Relaxed surfaces of Nb2AuPd3Te12 (Pm)

Miller indices refer to the conventional cell with roughly a = 20.8 Å, b = 3.9 Å, c = 8.9 Å, beta = 140.2°. A slab's termination, or an adsorbate's site, needn't be the most stable one. Unless it was free, the lattice is the bulk crystal's, which may come from another functional.

A (001) slab (2 Au, 4 Nb, 6 Pd and 24 Te atoms), relaxed in r2SCAN+rVV10 with the first 12 atoms held:
36
Lattice="3.943 0 0 0 20.7772 0 0 0 24.4571" pbc="T T F"
Te 1.971 12.975 10.462
Te 0 9.596 10.595
Te 0 16.571 10.677
Te 1.971 20.084 10.985
Te 0 3.144 11.128
Te 1.971 6.396 11.381
Te 0 14.1 13.076
Te 1.971 17.364 13.396
Te 0 0.221 13.474
Te 1.971 3.788 13.722
Te 1.971 10.899 13.832
Te 0 7.358 13.911
Te 0 7.274 7.346
Te 1.971 10.551 7.735
Te 0 14.227 7.828
Te 1.971 17.815 8.052
Te 0 0.504 8.175
Te 1.971 4.074 8.153
Pd 0 11.812 9.096
Nb 1.971 8.056 9.199
Pd 1.971 15.387 9.279
Pd 0 18.957 9.509
Nb 0 5.583 9.574
Au 1.971 1.774 9.685
Pd 0 18.627 14.755
Pd 1.971 1.396 14.905
Nb 1.971 14.842 14.902
Pd 0 4.977 15.139
Nb 0 12.384 15.258
Au 1.971 8.592 15.378
Te 1.971 19.807 16.173
Te 0 16.408 16.283
Te 0 2.565 16.361
Te 1.971 6.074 16.643
Te 0 9.956 16.767
Te 1.971 13.175 17.125

A (31-2) slab (4 Au, 8 Nb, 12 Pd and 48 Te atoms), relaxed in r2SCAN+rVV10 with the first 19 atoms held:
72
Lattice="11.8768 0 0 3.9656 13.4182 0 0 0 26.4811" pbc="T T F"
Te 13.344 8.895 12.354
Te 4.944 6.718 12.522
Nb 7.298 11.074 12.545
Te 10.158 11.167 12.459
Pd 10.699 8.531 12.597
Te 8.419 4.664 12.705
Pd 2.256 6.363 12.728
Te 4.674 10.144 12.732
Te 8.01 8.273 12.814
Te 12 2.266 12.937
Pd 5.739 4.198 12.903
Te 11.445 5.972 12.928
Te 3.421 0.356 12.98
Au 9.226 2.028 13.08
Te 3.044 3.838 13.101
Nb 4.735 12.882 13.147
Te 6.494 1.66 13.245
Te 13.765 12.731 13.236
Te 10.726 8.51 15.278
Te 8.594 13.096 7.942
Te 12.221 11.213 9.002
Te 3.822 9.041 9.201
Te 7.472 7.002 9.492
Te 10.914 4.878 9.578
Pd 13.131 8.822 9.744
Te 2.494 2.545 9.805
Nb 9.661 11.352 9.821
Te 9.039 2.076 9.886
Pd 4.836 6.725 9.855
Te 10.434 8.568 9.864
Te 7.006 10.478 9.856
Au 11.689 2.36 9.968
Pd 8.311 4.58 10.023
Te 2.187 6.355 9.963
Te 5.679 4.25 10.109
Te 4.27 13.119 10.246
Te 5.848 0.723 10.346
Nb 7.049 13.323 10.332
Te 5.432 7.8 15.43
Nb 4.894 10.687 15.424
Te 7.72 10.75 15.359
Te 2.285 6.255 15.458
Pd 8.098 8.089 15.502
Te 14.122 9.767 15.476
Te 8.784 5.501 15.593
Pd 11.467 5.942 15.587
Te 12.261 3.387 15.786
Te 5.78 4.218 15.761
Pd 3.093 3.739 15.889
Te 5.01 13.41 15.871
Nb 14.322 12.477 15.961
Au 6.738 1.643 16.069
Te 9.452 1.924 16.101
Te 11.361 12.356 16.15
Te 4.054 1.246 16.385
Nb 14.718 10.054 18.064
Pd 5.343 7.904 18.208
Pd 8.671 5.52 18.343
Te 11.276 6.027 18.287
Te 7.996 8.059 18.257
Te 5.474 10.552 18.323
Au 5.638 0.606 18.443
Pd 12.044 3.585 18.624
Te 2.792 3.821 18.597
Te 2.774 7.399 18.591
Te 6.059 5.397 18.662
Nb 12.046 12.177 18.729
Te 9.485 3 18.779
Te 14.62 12.808 18.797
Te 12.01 9.627 19.05
Te 1.595 1.522 19.449
Te 10.657 13.273 20.673

A (100) slab (1 Au, 2 Nb, 3 Pd and 12 Te atoms), relaxed in r2SCAN+rVV10 with the first 6 atoms held:
18
Lattice="3.943 0 0 0 8.8809 0 0 0 26.5035" pbc="T T F"
Te 1.971 3.582 11.75
Pd 0 5.427 11.977
Te 1.971 7.214 12.307
Te 0 0.871 13.594
Nb 1.971 2.629 14.492
Te 0 4.704 14.573
Te 1.971 0.67 7.45
Pd 0 2.382 7.979
Te 1.971 4.141 7.966
Te 0 6.425 9.42
Pd 1.971 8.287 9.869
Te 0 1.184 10.31
Te 1.971 7.588 15.866
Nb 0 0.668 16.325
Te 1.971 2.533 17.225
Te 0 5.079 18.678
Au 1.971 6.856 18.765
Te 0 8.674 19.081

A (31-1) slab (4 Au, 8 Nb, 12 Pd and 48 Te atoms), relaxed in r2SCAN+rVV10 with the first 25 atoms held:
72
Lattice="9.7168 0 0 0.0471 13.9919 0 0 0 27.4888" pbc="T T F"
Te 8.151 3.292 11.098
Nb 1.603 12.651 11.797
Pd 4.96 10.053 11.942
Pd 8.358 7.825 11.986
Au 5.559 3.397 12.122
Pd 2.098 5.613 12.052
Nb 8.94 0.785 12.283
Te 2.474 10.164 13.014
Te 5.872 7.807 13.1
Te 8.913 12.134 13.11
Te 6.26 0.953 13.246
Te 3.021 3.39 13.208
Te 9.321 5.623 13.153
Te 5.793 11.149 14.243
Te 2.973 6.816 14.338
Te 9.243 8.923 14.31
Te 2.699 13.546 14.285
Te 0.065 2.389 14.422
Te 6.551 4.408 14.524
Nb 9.72 13.767 15.223
Pd 6.758 8.941 15.413
Pd 3.36 11.169 15.369
Au 3.959 4.513 15.549
Pd 0.498 6.73 15.479
Nb 7.34 1.901 15.71
Te 8.821 8.606 7.309
Te 6.204 4.626 7.458
Te 2.723 6.758 7.519
Te 5.428 10.989 7.45
Te 3.01 13.874 7.57
Te 0.043 2.141 7.755
Pd 6.499 8.767 8.497
Au 7.169 2.327 8.581
Pd 3.788 4.608 8.645
Pd 0.288 6.632 8.562
Nb 3.265 11.609 8.987
Nb 0.78 13.748 9.214
Te 7.473 6.453 9.372
Te 4.662 2.306 9.535
Te 1.268 4.38 9.504
Te 4.037 8.834 9.502
Te 0.699 11.018 9.655
Te 7.794 13.888 9.733
Te 7.326 9.916 10.743
Te 1.073 7.737 10.902
Te 4.607 5.758 11.054
Te 4.43 12.597 11.123
Te 1.699 1.333 11.153
Te 0.804 11.207 16.255
Te 7.229 13.198 16.33
Te 4.23 8.834 16.364
Te 4.559 1.991 16.517
Te 7.744 6.742 16.522
Te 1.498 4.619 16.684
Te 1.146 0.599 17.746
Te 4.179 12.148 17.803
Te 8.296 3.484 17.868
Te 7.644 10.086 17.934
Te 1.432 8.012 18.092
Te 5.026 5.76 18.16
Nb 8.163 0.736 18.278
Nb 5.757 2.947 18.677
Pd 1.694 12.129 18.663
Pd 5.125 9.882 18.794
Pd 8.656 7.857 18.935
Au 2.542 5.802 19.236
Te 8.906 12.264 19.584
Te 2.66 9.964 19.861
Te 6.203 7.746 20.005
Te 6.037 0.712 20.08
Te 3.636 3.57 20.299
Te 0.119 6.021 20.388

A (101) slab (3 Au, 6 Nb, 9 Pd and 36 Te atoms), relaxed in r2SCAN+rVV10 with the first 25 atoms held:
54
Lattice="3.943 0 0 0 28.1786 0 0 0 29.1405" pbc="T T F"
Te 0 2.188 12.059
Au 1.971 10.781 12.248
Te 1.971 26.791 12.716
Pd 0 7.208 12.75
Te 1.971 15.642 12.956
Te 0 23.53 13.062
Pd 1.971 3.644 13.249
Te 0 12.406 13.365
Pd 0 0.131 13.787
Te 1.971 8.619 13.999
Te 0 5.115 14.406
Te 1.971 20.547 14.448
Nb 1.971 24.656 14.683
Te 1.971 1.551 14.921
Te 0 17.095 15.24
Nb 0 22.295 15.541
Te 0 26.447 15.734
Te 1.971 13.56 15.776
Te 0 10.017 16.252
Au 1.971 18.61 16.441
Te 1.971 6.441 16.909
Pd 0 15.037 16.943
Te 1.971 23.471 17.149
Te 0 3.18 17.255
Pd 1.971 11.472 17.442
Te 1.971 26.226 7.601
Te 0 22.598 7.965
Te 1.971 18.977 8.572
Te 0 15.684 8.823
Pd 0 27.521 8.836
Pd 1.971 23.994 9.194
Te 1.971 0.914 9.621
Pd 0 20.474 9.674
Te 1.971 12.711 10.271
Te 0 25.389 10.361
Nb 1.971 16.817 10.486
Te 1.971 21.864 10.794
Te 0 9.23 11.009
Nb 0 14.481 11.351
Te 1.971 5.784 11.562
Te 0 18.586 11.573
Te 0 20.23 17.525
Pd 0 7.957 17.997
Te 1.971 16.407 18.189
Te 1.971 0.196 18.286
Te 0 12.92 18.622
Nb 1.971 4.292 18.877
Te 1.971 9.4 19.146
Nb 0 1.729 19.582
Te 0 24.921 19.668
Te 0 6.074 19.94
Au 1.971 26.451 20.567
Te 1.971 2.931 21.264
Te 0 27.914 21.679

A (10-1) slab (2 Au, 4 Nb, 6 Pd and 24 Te atoms), relaxed in r2SCAN+rVV10 with the first 19 atoms held:
36
Lattice="3.943 0 0 0 15.0695 0 0 0 31.2903" pbc="T T F"
Te 0 6.287 11.741
Te 1.971 14.798 12.445
Pd 1.971 12.136 12.668
Te 1.971 9.467 12.893
Te 0 2.963 13.968
Pd 0 0.306 14.237
Te 0 12.715 14.449
Te 1.971 6.272 15.23
Te 0 9.522 15.739
Au 1.971 3.554 15.808
Te 1.971 0.783 16.06
Nb 0 7.116 17.111
Te 1.971 12.424 17.266
Te 0 4.282 17.64
Nb 1.971 9.555 17.712
Te 0 0.691 18.71
Pd 0 13.09 19.001
Te 1.971 7.199 19.101
Te 0 10.459 19.581
Te 1.971 1.57 7.855
Te 0 5.222 7.865
Nb 0 2.918 9.415
Te 1.971 8.252 9.44
Nb 1.971 5.412 9.867
Te 0 0.105 9.982
Te 0 11.58 10.897
Pd 0 8.893 11.192
Te 1.971 3.12 11.363
Te 1.971 3.865 20.254
Pd 1.971 1.23 20.464
Te 1.971 13.659 20.781
Pd 0 4.393 21.948
Au 1.971 7.415 22.059
Te 0 9.248 22.143
Te 0 1.711 22.221
Te 1.971 5.243 23.519

A (60-1) slab (4 Au, 8 Nb, 12 Pd and 48 Te atoms), relaxed in r2SCAN+rVV10 with the first 18 atoms held:
72
Lattice="3.943 0 0 0 39.6255 0 0 0 27.3388" pbc="T T F"
Te 1.971 39.182 13.286
Te 0 6.006 13.394
Te 1.971 12.344 13.357
Te 0 18.731 13.353
Nb 1.971 30.794 13.365
Te 1.971 25.364 13.461
Te 0 32.752 13.62
Pd 1.971 4.147 13.673
Pd 0 10.487 13.667
Au 1.971 16.824 13.669
Pd 0 37.369 13.692
Te 1.971 21.399 13.812
Te 1.971 8.614 13.872
Te 0 2.301 13.986
Nb 0 23.38 14.021
Te 0 28.813 13.985
Te 1.971 35.575 13.981
Te 0 14.905 14.122
Te 0 35.549 7.497
Te 1.971 38.596 7.699
Te 1.971 2.837 7.816
Au 1.971 33.808 7.864
Te 0 31.971 8.104
Nb 0 0.875 8.295
Te 0 26.597 9.962
Te 1.971 20.33 10.144
Te 0 14.243 10.199
Nb 1.971 39.247 10.426
Au 1.971 24.901 10.539
Te 1.971 16.9 10.643
Pd 0 18.67 10.742
Te 1.971 4.429 10.824
Pd 0 6.229 10.795
Te 1.971 7.984 10.809
Pd 1.971 12.585 10.762
Te 1.971 29.922 10.756
Te 1.971 33.992 10.797
Te 0 1.529 10.912
Te 0 10.81 10.915
Nb 0 31.972 10.995
Te 0 37.233 10.957
Te 0 23.113 11.066
Te 1.971 30.753 16.235
Te 1.971 3.738 16.417
Te 0 19.978 16.428
Te 0 37.293 16.426
Te 0 10.136 16.504
Te 1.971 12.955 16.478
Nb 1.971 22.031 16.463
Pd 0 1.951 16.577
Pd 0 28.934 16.631
Pd 1.971 35.39 16.641
Au 1.971 8.284 16.708
Te 0 24.015 16.716
Te 1.971 16.902 16.83
Te 1.971 27.108 16.773
Te 0 33.577 16.844
Te 0 6.483 16.864
Nb 0 14.831 17.096
Te 1.971 0.264 17.166
Nb 1.971 13.408 19.121
Pd 0 20.07 19.083
Te 1.971 21.875 19.322
Te 1.971 18.363 19.417
Pd 1.971 27.138 19.404
Te 0 28.937 19.362
Pd 0 33.356 19.438
Te 1.971 35.143 19.355
Te 0 11.419 19.511
Te 0 15.22 19.902
Te 0 25.481 19.882
Te 1.971 31.702 19.964

A (61-2) slab (5 Au, 10 Nb, 15 Pd and 60 Te atoms), relaxed in r2SCAN+rVV10 with the first 36 atoms held:
90
Lattice="11.8768 0 0 -3.8886 15.0763 0 0 0 28.4627" pbc="T T F"
Au -0.033 6.77 11.702
Te 5.945 0.868 11.901
Te -0.432 11.277 11.886
Te 9.112 6.567 12.05
Te -1.151 14.709 12.32
Te 8.419 10.084 12.465
Te 6.039 5.352 12.593
Pd 8.081 14.553 12.729
Pd 5.739 9.82 12.897
Te 5.392 14.471 13.056
Nb 3.387 4.724 13.247
Te 3.044 9.642 13.268
Te 0.54 4.653 13.408
Te 8.81 2.929 13.686
Te 2.326 13.035 13.724
Nb 5.95 2.903 13.809
Te 0.123 8.268 14.049
Pd -0.362 12.866 14.097
Au 9.226 8.158 14.304
Te 3.327 2.256 14.502
Te -3.05 12.664 14.487
Te 6.494 7.954 14.652
Te 0.12 1.02 14.922
Te 5.801 11.471 15.067
Te 3.421 6.739 15.195
Pd 9.351 0.864 15.331
Pd 3.121 11.207 15.498
Te 6.663 0.782 15.658
Nb 0.769 6.111 15.849
Te 0.426 11.029 15.869
Te 9.799 6.04 16.01
Te 6.192 4.316 16.288
Te -0.292 14.422 16.325
Nb 3.332 4.29 16.411
Te 9.382 9.655 16.651
Pd -2.98 14.253 16.699
Te 10.724 2.197 7.229
Te 5.676 2.133 8.04
Nb 8.3 1.993 8.476
Te 7.467 10.038 8.544
Te -2.054 14.955 8.468
Te 5.244 5.502 8.8
Te 0.015 5.653 9.1
Pd 4.953 10.223 9.105
Te 2.338 10.312 9.129
Nb 11.137 0.358 9.167
Au 2.625 5.503 9.203
Te 4.661 14.514 9.339
Te 1.387 12.976 9.456
Te -0.876 8.376 9.605
Te 8.519 4.127 10.069
Pd -1.188 13.093 10.173
Te 5.765 8.019 10.28
Pd 8.431 8.363 10.322
Te 8.006 12.956 10.47
Nb 5.898 3.34 10.662
Te 3.06 3.204 10.843
Nb 8.515 1.577 11.239
Te 5.009 11.722 11.246
Te -0.434 1.809 11.332
Pd 2.267 11.507 11.547
Te 2.757 6.977 11.625
Te 0.697 3.565 16.948
Au 6.678 9.665 17.026
Te 6.218 13.972 17.012
Te 4.011 9.463 17.419
Te 9.352 2.482 17.483
Te 2.986 13.108 17.457
Pd 6.695 2.237 17.865
Te 0.914 8.161 17.851
Te 4.028 2.048 18.119
Pd 0.42 12.641 18.056
Nb -1.652 7.369 18.234
Te -2.218 12.268 18.404
Nb 0.924 5.537 18.733
Te 7.622 7.897 18.924
Te 0.812 0.868 19.021
Te 3.679 5.661 18.958
Pd 10.06 0.679 19.232
Au 3.697 11.434 19.506
Te 6.324 11.605 19.484
Te 7.491 0.608 19.888
Te 10.326 5.358 19.969
Te 6.811 3.318 20.345
Pd 4.18 3.425 20.326
Te 1.171 11.335 20.291
Te 0.289 14.017 20.434
Pd -2.324 13.912 20.473
Te 1.624 3.513 20.61
Te 6.989 13.925 20.984

A (101) slab (6 Au, 12 Nb, 18 Pd and 72 Te atoms), relaxed in r2SCAN+rVV10 with the first 56 atoms held:
108
Lattice="7.8859 0 0 0 28.1786 0 0 0 29.6756" pbc="T T F"
Nb 0 14.466 11.883
Nb 3.943 14.466 11.883
Te 1.971 5.731 12.118
Te 5.914 5.731 12.118
Te 0 18.618 12.076
Te 3.943 18.618 12.076
Te 0 2.188 12.594
Te 3.943 2.188 12.594
Au 1.971 10.781 12.783
Au 5.914 10.781 12.783
Pd 0 7.208 13.285
Pd 3.943 7.208 13.285
Te 1.971 26.791 13.251
Te 5.914 26.791 13.251
Te 1.971 15.642 13.491
Te 5.914 15.642 13.491
Te 0 23.53 13.597
Te 3.943 23.53 13.597
Pd 1.971 3.644 13.784
Pd 5.914 3.644 13.784
Te 0 12.406 13.9
Te 3.943 12.406 13.9
Pd 0 0.131 14.322
Pd 3.943 0.131 14.322
Te 1.971 8.619 14.535
Te 5.914 8.619 14.535
Te 0 5.115 14.941
Te 3.943 5.115 14.941
Te 1.971 20.547 14.983
Te 5.914 20.547 14.983
Nb 1.971 24.656 15.218
Nb 5.914 24.656 15.218
Te 1.971 1.551 15.456
Te 5.914 1.551 15.456
Te 0 17.095 15.776
Te 3.943 17.095 15.776
Nb 0 22.295 16.076
Nb 3.943 22.295 16.076
Te 1.971 13.56 16.311
Te 5.914 13.56 16.311
Te 0 26.447 16.269
Te 3.943 26.447 16.269
Te 0 10.017 16.787
Te 3.943 10.017 16.787
Au 1.971 18.61 16.976
Au 5.914 18.61 16.976
Te 1.971 6.441 17.444
Te 5.914 6.441 17.444
Pd 0 15.037 17.478
Pd 3.943 15.037 17.478
Te 1.971 23.471 17.684
Te 5.914 23.471 17.684
Te 0 3.18 17.79
Te 3.943 3.18 17.79
Pd 1.971 11.472 17.977
Pd 5.914 11.472 17.977
Te 3.941 2.847 5.95
Te -0.001 1.246 7.197
Au 2.56 1.9 7.916
Au 5.325 1.9 7.915
Te 2.01 26.076 7.912
Te 5.874 26.077 7.912
Te -0.001 22.58 8.437
Te 3.942 22.565 8.423
Te 1.972 18.971 9.084
Te 5.914 18.971 9.084
Pd 7.885 27.468 9.052
Pd 3.943 27.43 9.164
Te 0 15.682 9.363
Te 3.943 15.682 9.363
Pd 1.978 23.986 9.637
Pd 5.906 23.986 9.635
Te 1.984 0.708 10.205
Te 5.901 0.708 10.203
Pd 0 20.479 10.166
Pd 3.943 20.484 10.167
Te 1.972 12.704 10.8
Te 5.915 12.703 10.799
Te 3.943 25.371 10.805
Te 7.884 25.437 10.758
Nb 1.973 16.825 11.02
Nb 5.915 16.825 11.02
Te 1.966 21.887 11.283
Te 5.92 21.888 11.283
Te 3.943 9.229 11.545
Te 7.884 9.232 11.542
Te 0 20.23 18.056
Te 3.943 20.234 18.051
Pd 0.001 7.963 18.52
Pd 3.941 7.96 18.51
Te 1.972 16.408 18.726
Te 5.914 16.408 18.726
Te 1.874 0.34 19.12
Te 0 12.919 19.157
Te 3.944 12.919 19.157
Te 5.846 28.042 19.166
Nb 1.976 4.313 19.429
Nb 5.954 4.303 19.456
Te 1.974 9.403 19.677
Te 5.908 9.395 19.668
Nb 4.248 1.819 20.158
Nb 7.424 1.821 20.169
Te 0.016 6.124 20.489
Te 3.929 6.122 20.472
Te 2.898 27.821 21.573
Te 2.179 3.222 21.798
Te 5.786 3.178 21.994
Te 0.441 0.742 22.596

A (30-1) slab (2 Au, 4 Nb, 6 Pd and 24 Te atoms), relaxed in r2SCAN+rVV10 with the first 12 atoms held:
36
Lattice="3.943 0 0 0 17.0618 0 0 0 28.2192" pbc="T T F"
Nb 1.971 5.77 11.854
Pd 1.971 11.423 12.238
Au 1.971 16.655 12.513
Te 0 4.408 13.422
Te 0 10.015 13.472
Te 0 15.259 13.905
Te 1.971 7.311 14.315
Te 1.971 12.677 14.596
Te 1.971 1.196 14.783
Pd 0 5.979 15.611
Pd 0 11.258 15.834
Nb 0 16.863 16.3
Te 1.971 0.869 7.54
Te 1.971 6.531 7.64
Te 1.971 13.107 7.577
Pd 0 11.792 8.813
Pd 0 16.727 8.753
Nb 0 5.525 9.32
Te 1.971 15.157 9.519
Te 1.971 10.32 9.762
Te 1.971 3.657 10.056
Te 0 7.603 11.043
Te 0 0.842 11.147
Te 0 12.924 11.283
Te 1.971 9.65 16.629
Te 1.971 4.603 16.762
Te 1.971 15.018 17.099
Te 0 7.309 18.077
Te 0 1.871 18.186
Te 0 12.364 18.308
Nb 1.971 17.05 18.855
Pd 1.971 5.868 19.102
Au 1.971 10.821 19.314
Te 0 4.814 20.441
Te 0 9.407 20.43
Te 0 15.954 20.489

A (31-1) slab (4 Au, 8 Nb, 12 Pd and 48 Te atoms), relaxed in r2SCAN+rVV10 with the first 30 atoms held:
72
Lattice="9.7168 0 0 0.0471 13.9919 0 0 0 28.5283" pbc="T T F"
Nb 1.603 12.651 11.797
Pd 4.96 10.053 11.942
Pd 8.358 7.825 11.986
Au 5.559 3.397 12.122
Pd 2.098 5.613 12.052
Nb 8.94 0.785 12.283
Te 2.474 10.164 13.014
Te 5.872 7.807 13.1
Te 8.913 12.134 13.11
Te 6.26 0.953 13.246
Te 3.021 3.39 13.208
Te 9.321 5.623 13.153
Te 5.793 11.149 14.243
Te 2.973 6.816 14.338
Te 9.243 8.923 14.31
Te 2.699 13.546 14.285
Te 0.065 2.389 14.422
Te 6.551 4.408 14.524
Nb 9.72 13.767 15.223
Pd 6.758 8.941 15.413
Pd 3.36 11.169 15.369
Au 3.959 4.513 15.549
Pd 0.498 6.73 15.479
Nb 7.34 1.901 15.71
Te 0.874 11.28 16.44
Te 4.272 8.923 16.526
Te 7.313 13.251 16.536
Te 1.421 4.506 16.634
Te 7.721 6.74 16.58
Te 4.66 2.07 16.672
Te 8.821 8.44 7.304
Te 6.331 4.593 7.439
Te 2.842 6.698 7.455
Te 3.091 13.494 7.551
Te 0.148 2.124 7.757
Pd 0.455 6.559 8.55
Au 7.286 2.336 8.618
Pd 3.923 4.583 8.632
Pd 6.631 8.643 8.578
Nb 0.819 13.725 9.202
Nb 3.122 11.493 9.255
Te 7.669 6.365 9.369
Te 4.119 8.883 9.36
Te 1.42 4.347 9.513
Te 4.779 2.289 9.551
Te 0.551 11.033 9.741
Te 7.83 13.913 9.751
Te 7.31 9.934 10.741
Te 1.059 7.751 10.927
Te 1.715 1.323 11.135
Te 4.606 5.762 11.053
Te 4.443 12.63 11.207
Te 8.21 3.403 11.26
Te 1.171 0.619 17.806
Te 8.342 3.513 17.755
Te 4.225 12.188 17.86
Te 7.684 10.105 18.007
Te 5.018 5.679 18.122
Te 1.434 7.969 18.088
Nb 8.209 0.818 18.482
Pd 1.759 12.172 18.784
Nb 5.886 3.005 18.904
Pd 5.161 9.912 18.877
Pd 8.658 7.831 18.96
Au 2.531 5.749 19.217
Te 8.989 12.294 19.717
Te 5.691 0.336 19.843
Te 2.668 9.922 19.918
Te 6.209 7.747 20.021
Te 3.658 3.602 20.387
Te 0.106 5.958 20.388
Te 7.552 2.035 21.005

A (10-2) slab (4 Au, 8 Nb, 12 Pd and 48 Te atoms), relaxed in r2SCAN+rVV10 with the first 38 atoms held:
72
Lattice="3.943 0 0 0 35.195 0 0 0 30.4678" pbc="T T F"
Te 1.971 9.757 11.589
Au 1.971 0.785 12.144
Te 0 29.917 12.135
Te 0 13.331 12.254
Nb 0 4.548 12.62
Nb 1.971 7.06 12.663
Te 1.971 33.335 13.007
Pd 0 10.793 13.132
Te 1.971 16.811 13.075
Te 0 1.903 13.768
Te 0 20.303 13.838
Pd 1.971 14.265 13.885
Te 0 27.092 14.104
Te 0 8.357 14.284
Te 1.971 23.811 14.332
Te 1.971 5.072 14.543
Te 1.971 11.713 14.699
Pd 0 17.773 14.693
Te 1.971 30.261 14.946
Te 0 15.227 15.492
Au 1.971 21.289 15.501
Te 0 33.835 15.611
Nb 0 25.052 15.977
Nb 1.971 27.564 16.02
Te 1.971 2.12 16.432
Te 1.971 18.644 16.364
Pd 0 31.297 16.489
Te 0 22.407 17.125
Te 0 5.612 17.195
Pd 1.971 34.77 17.242
Te 0 12.401 17.461
Te 0 28.861 17.641
Te 1.971 9.12 17.689
Te 1.971 25.576 17.899
Pd 0 3.082 18.05
Te 1.971 32.217 18.056
Te 1.971 15.57 18.303
Au 1.971 6.598 18.858
Te 0 21.215 7.386
Te 1.971 17.662 8.189
Te 1.971 24.531 8.221
Te 0 28.157 8.907
Nb 1.971 21.855 9.293
Nb 0 19.32 9.417
Te 1.971 31.607 9.734
Pd 0 25.566 9.768
Te 0 34.977 10.438
Pd 1.971 29.026 10.547
Te 0 16.696 10.588
Te 0 6.587 10.705
Te 0 23.156 10.903
Te 1.971 3.294 10.976
Te 1.971 19.958 11.267
Te 1.971 26.473 11.32
Pd 0 32.469 11.37
Te 0 0.502 18.864
Te 0 19.093 18.9
Nb 0 10.354 19.338
Nb 1.971 12.834 19.377
Te 1.971 3.917 19.706
Te 1.971 22.541 19.744
Pd 0 16.572 19.852
Te 0 7.722 20.443
Te 0 28.259 20.408
Pd 1.971 20.001 20.513
Au 1.971 26.45 20.724
Te 0 14.149 21.002
Te 1.971 10.833 21.307
Pd 0 23.435 21.281
Te 1.971 17.509 21.447
Te 0 20.877 22.109
Te 1.971 24.634 22.609
